Relaxed structures from a DFT study of Au on Si's site next to interstitial H in Si (Fd-3m)

They can include metastable forms, forms that only their symmetry keeps from distorting, and reference structures, such as a clean host or a free molecule. Many lattices were held, and may come from another functional. Learned potentials proposed many of the starting structures, and made any amorphous part.

A supercell with the defect (1 Au, 1 H and 215 Si atoms, charge +1, net moment 1 μB), relaxed in r2SCAN:
217
Lattice="16.3327 0 0 0 0 16.3327 0 -16.3327 0" pbc="T T T"
Si 0.681 -15.652 0.677
Si 11.575 -15.657 0.673
Si 6.135 -15.65 0.686
Si 3.407 -12.925 0.682
Si 8.852 -12.932 0.681
Si 14.294 -12.936 0.675
Si 0.684 -10.204 0.68
Si 6.125 -10.207 0.682
Si 11.569 -10.216 0.685
Si 3.398 -7.482 0.685
Si 8.844 -7.489 0.685
Si 14.288 -7.488 0.683
Si 0.676 -4.76 0.676
Si 6.115 -4.764 0.69
Si 11.566 -4.767 0.682
Si 3.398 -2.041 0.679
Si 8.844 -2.045 0.686
Si 14.291 -2.042 0.678
Si 4.769 -14.288 2.038
Si 10.215 -14.295 2.037
Si 15.655 -14.291 2.039
Si 2.045 -11.563 2.039
Si 7.488 -11.569 2.04
Si 12.933 -11.575 2.041
Si 4.762 -8.843 2.042
Si 10.207 -8.849 2.044
Si 15.648 -8.84 2.042
Si 2.035 -6.117 2.042
Si 7.482 -6.124 2.045
Si 12.928 -6.126 2.043
Si 4.754 -3.4 2.048
Si 10.208 -3.405 2.043
Si 15.65 -3.401 2.04
Si 2.041 -0.678 2.039
Si 7.488 -0.683 2.046
Si 12.932 -0.681 2.039
Si 8.85 -15.651 3.399
Si 14.291 -15.651 3.399
Si 3.406 -15.648 3.394
Si 0.682 -12.925 3.394
Si 6.127 -12.927 3.401
Si 11.572 -12.935 3.402
Si 3.402 -10.202 3.404
Si 8.846 -10.209 3.404
Si 14.29 -10.202 3.395
Si 0.679 -7.474 3.408
Si 6.121 -7.484 3.405
Si 11.566 -7.486 3.404
Si 3.392 -4.758 3.41
Si 8.844 -4.764 3.405
Si 14.287 -4.76 3.402
Si 0.676 -2.037 3.4
Si 6.121 -2.041 3.403
Si 11.57 -2.042 3.401
Si 2.051 -14.281 4.75
Si 15.657 -11.555 4.747
Si 7.492 -14.289 4.758
Si 12.933 -14.294 4.767
Si 4.766 -11.563 4.76
Si 10.211 -11.571 4.761
Si 2.039 -8.837 4.763
Si 7.484 -8.844 4.764
Si 12.929 -8.846 4.761
Si 4.756 -6.119 4.766
Si 10.205 -6.124 4.766
Si 15.639 -6.112 4.775
Si 2.028 -3.391 4.775
Si 7.482 -3.401 4.763
Si 12.927 -3.403 4.765
Si 4.766 -0.671 4.759
Si 10.205 -0.686 4.759
Si 15.652 -0.676 4.762
Si 11.558 -15.653 6.12
Si 0.686 -15.638 6.104
Si 6.132 -15.649 6.117
Si 3.406 -12.925 6.119
Si 8.848 -12.928 6.122
Si 14.292 -12.908 6.101
Si 0.681 -10.202 6.12
Si 6.123 -10.203 6.124
Si 11.568 -10.208 6.12
Si 3.396 -7.477 6.127
Si 8.844 -7.485 6.126
Si 14.286 -7.486 6.129
Si 6.12 -4.762 6.123
Si 11.567 -4.764 6.127
Si 0.671 -4.746 6.148
Si 3.409 -2.037 6.118
Si 8.845 -2.043 6.125
Si 14.284 -2.033 6.122
Si 4.78 -14.279 7.473
Si 10.206 -14.293 7.486
Si 15.671 -14.255 7.455
Si 2.048 -11.559 7.477
Si 7.489 -11.565 7.482
Si 12.936 -11.566 7.481
Si 4.759 -8.839 7.484
Si 10.208 -8.848 7.483
Si 15.652 -8.846 7.483
Si 2.03 -6.115 7.497
Si 7.48 -6.122 7.485
Si 12.924 -6.126 7.489
Si 4.761 -3.392 7.487
Si 10.203 -3.406 7.487
Si 15.621 -3.367 7.53
Si 7.486 -0.678 7.481
Si 12.921 -0.683 7.49
Si 2.058 -0.641 7.478
Si 8.844 -15.652 8.846
Si 3.431 -15.633 8.843
Si 14.301 -15.607 8.757
Si 0.694 -12.916 8.841
Si 6.132 -12.924 8.844
Si 11.577 -12.934 8.835
Si 3.404 -10.203 8.845
Si 8.849 -10.21 8.843
Si 14.293 -10.206 8.846
Si 0.676 -7.489 8.85
Si 6.12 -7.483 8.844
Si 3.399 -4.753 8.842
Si 8.84 -4.769 8.849
Si 0.734 -2.014 8.817
Si 6.13 -2.04 8.846
Si 11.563 -7.493 8.85
Si 14.269 -4.77 8.874
Si 11.56 -2.056 8.863
H 14.36 -1.757 10.073
Si 7.487 -14.289 10.206
Si 12.953 -14.302 10.206
Si 2.096 -14.242 10.197
Si 4.779 -11.554 10.201
Si 10.214 -11.573 10.21
Si 15.66 -11.565 10.201
Si 7.472 -8.859 10.211
Si 12.93 -8.85 10.208
Si 2.042 -8.847 10.208
Si 10.154 -6.179 10.205
Si 4.758 -6.119 10.217
Si 15.645 -6.135 10.21
Si 12.796 -3.528 10.246
Si 2.036 -3.375 10.232
Si 7.484 -3.405 10.209
Si 4.774 -0.675 10.204
Si 10.196 -0.687 10.207
Au 15.647 -0.63 10.331
Si 11.566 -15.654 11.55
Si 6.131 -15.65 11.571
Si 0.803 -15.604 11.561
Si 3.437 -12.901 11.572
Si 8.85 -12.932 11.567
Si 14.309 -12.934 11.561
Si 0.682 -10.207 11.57
Si 6.125 -10.21 11.573
Si 11.573 -10.214 11.569
Si 3.401 -7.488 11.571
Si 8.818 -7.519 11.579
Si 14.285 -7.494 11.575
Si 11.472 -4.859 11.603
Si 0.682 -4.776 11.559
Si 6.126 -4.766 11.573
Si 3.423 -2.031 11.578
Si 8.841 -2.047 11.575
Si 14.124 -2.223 11.653
Si 4.774 -14.287 12.93
Si 10.212 -14.292 12.927
Si 15.669 -14.302 12.912
Si 2.047 -11.565 12.927
Si 7.49 -11.57 12.93
Si 12.938 -11.576 12.927
Si 10.208 -8.858 12.933
Si 4.763 -8.848 12.932
Si 15.653 -8.849 12.932
Si 2.044 -6.126 12.932
Si 7.479 -6.133 12.936
Si 12.919 -6.146 12.941
Si 4.771 -3.405 12.936
Si 10.184 -3.417 12.943
Si 15.667 -3.435 12.939
Si 2.077 -0.667 12.949
Si 7.486 -0.682 12.933
Si 12.898 -0.673 12.936
Si 8.852 -15.656 14.289
Si 14.306 -15.664 14.271
Si 3.431 -15.643 14.312
Si 0.696 -12.933 14.288
Si 6.133 -12.93 14.294
Si 11.577 -12.936 14.286
Si 3.403 -10.205 14.295
Si 8.849 -10.215 14.295
Si 14.294 -10.213 14.291
Si 0.677 -7.485 14.292
Si 6.119 -7.488 14.298
Si 11.564 -7.503 14.304
Si 3.4 -4.761 14.291
Si 8.831 -4.773 14.308
Si 14.282 -4.779 14.299
Si 11.554 -2.056 14.298
Si 0.68 -2.03 14.275
Si 6.128 -2.044 14.298
Si 12.939 -14.3 15.64
Si 15.653 -11.572 15.65
Si 2.036 -3.398 15.644
Si 15.655 -0.684 15.649
Si 2.049 -14.29 15.656
Si 7.493 -14.292 15.652
Si 4.767 -11.568 15.65
Si 10.213 -11.575 15.652
Si 12.931 -8.858 15.659
Si 2.041 -8.842 15.652
Si 7.486 -8.849 15.654
Si 4.759 -6.123 15.656
Si 10.206 -6.131 15.657
Si 15.649 -6.131 15.657
Si 7.479 -3.407 15.665
Si 12.929 -3.406 15.654
Si 4.778 -0.684 15.665
Si 10.203 -0.684 15.657

A supercell with the defect (1 Au, 1 H and 63 Si atoms, charge +1, net moment 1 μB), relaxed in r2SCAN:
65
Lattice="10.8884 0 0 0 0 10.8885 0 -10.8885 0" pbc="T T T"
Si 0.68 -10.211 0.664
Si 6.227 -10.142 0.693
Si 3.417 -7.489 0.682
Si 8.845 -7.486 0.689
Si 0.602 -4.846 0.719
Si 6.121 -4.767 0.665
Si 8.853 -2.029 0.69
Si 3.237 -2.206 0.786
Si 4.772 -8.843 2.047
Si 10.219 -8.845 2.035
Si 2.038 -6.146 2.049
Si 7.485 -6.113 2.036
Si 4.777 -3.428 2.044
Si 10.189 -3.411 2.053
Si 2.008 -0.671 2.05
Si 7.512 -0.671 2.067
Si 3.408 -10.218 3.389
Si 8.874 -10.195 3.419
Si 0.684 -7.5 3.413
Si 6.135 -7.469 3.409
Si 3.395 -4.77 3.397
Si 8.83 -4.76 3.417
Si 0.667 -2.052 3.406
Si 6.116 -2.032 3.39
Si 2.05 -8.861 4.764
Si 7.503 -8.828 4.758
Si 4.744 -6.11 4.764
Si 10.208 -6.122 4.763
Si 2.039 -3.405 4.753
Si 7.466 -3.391 4.768
Si 4.765 -0.678 4.757
Si 10.216 -0.696 4.77
Si 0.681 -10.212 6.125
Si 6.132 -10.196 6.095
Si 3.398 -7.477 6.111
Si 8.852 -7.473 6.132
Si 0.68 -4.762 6.12
Si 6.115 -4.754 6.134
Si 3.395 -2.04 6.109
Si 8.846 -2.043 6.119
Si 4.79 -8.817 7.448
Si 10.216 -8.846 7.48
Si 2.046 -6.12 7.482
Si 7.478 -6.112 7.486
Si 4.728 -3.381 7.51
Si 10.207 -3.395 7.482
Si 2.041 -0.7 7.493
Si 7.505 -0.645 7.46
Si 3.435 -10.175 8.748
Si 8.859 -10.198 8.846
Si 0.693 -7.494 8.834
Si 6.128 -7.48 8.845
Si 8.839 -4.752 8.835
Si 6.161 -2.003 8.777
Si 3.381 -4.766 8.874
Si 0.676 -2.06 8.87
H 3.507 -1.804 10.097
Si 2.08 -8.87 10.216
Si 7.518 -8.815 10.194
Si 10.178 -6.153 10.214
Si 4.764 -6.128 10.2
Si 7.465 -3.361 10.226
Si 10.205 -0.68 10.201
Si 1.923 -3.518 10.255
Au 4.776 -0.639 10.335

A supercell with the defect (1 Au, 1 H and 63 Si atoms, charge +1, net moment 1 μB), relaxed in HSE06:
65
Lattice="10.8884 0 0 0 0 10.8885 0 -10.8885 0" pbc="T T T"
Si 0.678 -10.212 0.665
Si 6.239 -10.132 0.698
Si 3.417 -7.489 0.683
Si 8.846 -7.485 0.69
Si 0.598 -4.849 0.72
Si 6.119 -4.768 0.666
Si 8.854 -2.029 0.692
Si 3.218 -2.224 0.793
Si 4.773 -8.842 2.047
Si 10.221 -8.844 2.034
Si 2.038 -6.147 2.048
Si 7.485 -6.112 2.036
Si 4.776 -3.43 2.045
Si 10.188 -3.412 2.053
Si 2.006 -0.671 2.051
Si 7.515 -0.67 2.067
Si 3.409 -10.219 3.388
Si 8.876 -10.194 3.419
Si 0.684 -7.5 3.414
Si 6.135 -7.467 3.41
Si 3.393 -4.772 3.399
Si 8.829 -4.76 3.418
Si 0.665 -2.053 3.407
Si 6.115 -2.032 3.389
Si 2.052 -8.862 4.762
Si 7.505 -8.826 4.755
Si 4.745 -6.11 4.764
Si 10.208 -6.122 4.761
Si 2.038 -3.407 4.753
Si 7.466 -3.389 4.766
Si 4.765 -0.678 4.755
Si 10.216 -0.695 4.771
Si 0.683 -10.212 6.126
Si 6.133 -10.193 6.09
Si 3.396 -7.478 6.11
Si 8.852 -7.473 6.132
Si 0.677 -4.763 6.122
Si 6.114 -4.751 6.135
Si 3.395 -2.041 6.105
Si 8.844 -2.043 6.119
Si 4.795 -8.814 7.444
Si 10.219 -8.845 7.479
Si 2.046 -6.121 7.48
Si 7.479 -6.11 7.484
Si 4.723 -3.38 7.508
Si 10.206 -3.394 7.481
Si 2.042 -0.706 7.49
Si 7.508 -0.638 7.455
Si 3.435 -10.175 8.738
Si 8.861 -10.196 8.845
Si 0.695 -7.496 8.835
Si 6.13 -7.477 8.845
Si 8.836 -4.749 8.836
Si 6.165 -2.005 8.768
Si 3.379 -4.769 8.874
Si 0.674 -2.061 8.87
H 3.514 -1.807 10.119
Si 2.084 -8.874 10.218
Si 7.522 -8.81 10.191
Si 10.177 -6.154 10.213
Si 4.763 -6.128 10.2
Si 7.462 -3.357 10.231
Si 10.205 -0.68 10.2
Si 1.915 -3.526 10.25
Au 4.777 -0.635 10.352

A supercell with the defect (1 Au, 1 H and 63 Si atoms, charge +1, net moment 1 μB), relaxed in PBEsol:
65
Lattice="10.8884 0 0 0 0 10.8885 0 -10.8885 0" pbc="T T T"
Si 0.68 -10.208 0.662
Si 6.191 -10.154 0.677
Si 3.419 -7.485 0.688
Si 8.84 -7.49 0.692
Si 0.599 -4.844 0.721
Si 6.123 -4.763 0.662
Si 8.849 -2.023 0.69
Si 3.257 -2.186 0.791
Si 10.22 -8.845 2.036
Si 7.484 -6.11 2.036
Si 4.779 -3.43 2.049
Si 4.775 -8.839 2.054
Si 2.037 -6.143 2.051
Si 10.187 -3.406 2.052
Si 2.009 -0.664 2.051
Si 7.5 -0.664 2.061
Si 3.409 -10.215 3.392
Si 8.871 -10.193 3.418
Si 0.685 -7.5 3.416
Si 6.137 -7.464 3.413
Si 3.394 -4.769 3.399
Si 8.83 -4.757 3.417
Si 0.67 -2.049 3.402
Si 6.117 -2.032 3.391
Si 2.05 -8.862 4.77
Si 7.505 -8.824 4.76
Si 4.739 -6.112 4.764
Si 10.208 -6.122 4.763
Si 2.04 -3.402 4.753
Si 7.466 -3.391 4.771
Si 4.765 -0.677 4.758
Si 10.215 -0.7 4.767
Si 0.678 -10.213 6.128
Si 6.134 -10.195 6.094
Si 3.397 -7.478 6.118
Si 8.854 -7.471 6.136
Si 0.681 -4.76 6.12
Si 6.114 -4.759 6.131
Si 3.398 -2.04 6.11
Si 8.849 -2.045 6.121
Si 4.792 -8.818 7.452
Si 10.215 -8.847 7.486
Si 2.047 -6.116 7.486
Si 7.478 -6.111 7.488
Si 4.735 -3.386 7.506
Si 10.212 -3.394 7.486
Si 2.046 -0.699 7.498
Si 7.509 -0.646 7.456
Si 3.45 -10.182 8.759
Si 8.854 -10.199 8.848
Si 0.696 -7.494 8.836
Si 6.13 -7.48 8.848
Si 8.838 -4.747 8.837
Si 6.151 -1.989 8.77
Si 3.383 -4.759 8.878
Si 0.684 -2.059 8.875
H 3.522 -1.857 10.014
Si 2.088 -8.871 10.218
Si 7.508 -8.823 10.2
Si 10.175 -6.155 10.215
Si 4.764 -6.127 10.2
Si 7.46 -3.351 10.222
Si 10.205 -0.679 10.2
Si 1.932 -3.509 10.267
Au 4.749 -0.681 10.335

A supercell with the defect (1 Au, 1 H and 63 Si atoms, charge +1, net moment 1 μB), relaxed in RPBE:
65
Lattice="10.8884 0 0 0 0 10.8885 0 -10.8885 0" pbc="T T T"
Si 0.679 -10.208 0.661
Si 6.223 -10.129 0.702
Si 3.419 -7.486 0.685
Si 8.843 -7.486 0.691
Si 0.596 -4.849 0.722
Si 6.123 -4.765 0.661
Si 8.851 -2.026 0.689
Si 3.231 -2.21 0.792
Si 10.22 -8.845 2.034
Si 7.484 -6.11 2.036
Si 4.778 -3.429 2.044
Si 2.007 -0.666 2.049
Si 4.775 -8.834 2.057
Si 2.038 -6.146 2.05
Si 10.187 -3.409 2.053
Si 7.51 -0.668 2.067
Si 3.409 -10.217 3.389
Si 8.876 -10.193 3.42
Si 0.685 -7.5 3.415
Si 6.136 -7.462 3.415
Si 3.395 -4.769 3.397
Si 8.829 -4.758 3.417
Si 0.668 -2.05 3.403
Si 6.115 -2.032 3.389
Si 2.051 -8.863 4.766
Si 7.505 -8.825 4.758
Si 4.742 -6.109 4.765
Si 10.208 -6.122 4.762
Si 2.039 -3.404 4.752
Si 7.464 -3.39 4.768
Si 4.764 -0.678 4.757
Si 10.217 -0.699 4.77
Si 0.681 -10.213 6.127
Si 6.134 -10.195 6.091
Si 3.396 -7.478 6.113
Si 8.854 -7.473 6.134
Si 0.68 -4.762 6.119
Si 6.114 -4.755 6.133
Si 3.396 -2.041 6.108
Si 8.846 -2.044 6.118
Si 4.793 -8.817 7.447
Si 10.217 -8.847 7.483
Si 2.046 -6.12 7.482
Si 7.479 -6.111 7.485
Si 4.73 -3.385 7.506
Si 10.208 -3.395 7.482
Si 2.043 -0.704 7.496
Si 7.508 -0.644 7.455
Si 3.437 -10.173 8.748
Si 8.856 -10.198 8.846
Si 0.694 -7.494 8.836
Si 6.129 -7.477 8.845
Si 8.838 -4.749 8.836
Si 6.16 -2.002 8.766
Si 3.38 -4.765 8.874
Si 0.677 -2.061 8.872
H 3.515 -1.845 10.076
Si 2.085 -8.869 10.216
Si 7.516 -8.814 10.194
Si 10.175 -6.156 10.213
Si 4.763 -6.127 10.199
Si 7.463 -3.356 10.221
Si 10.204 -0.679 10.199
Si 1.919 -3.522 10.257
Au 4.774 -0.652 10.349
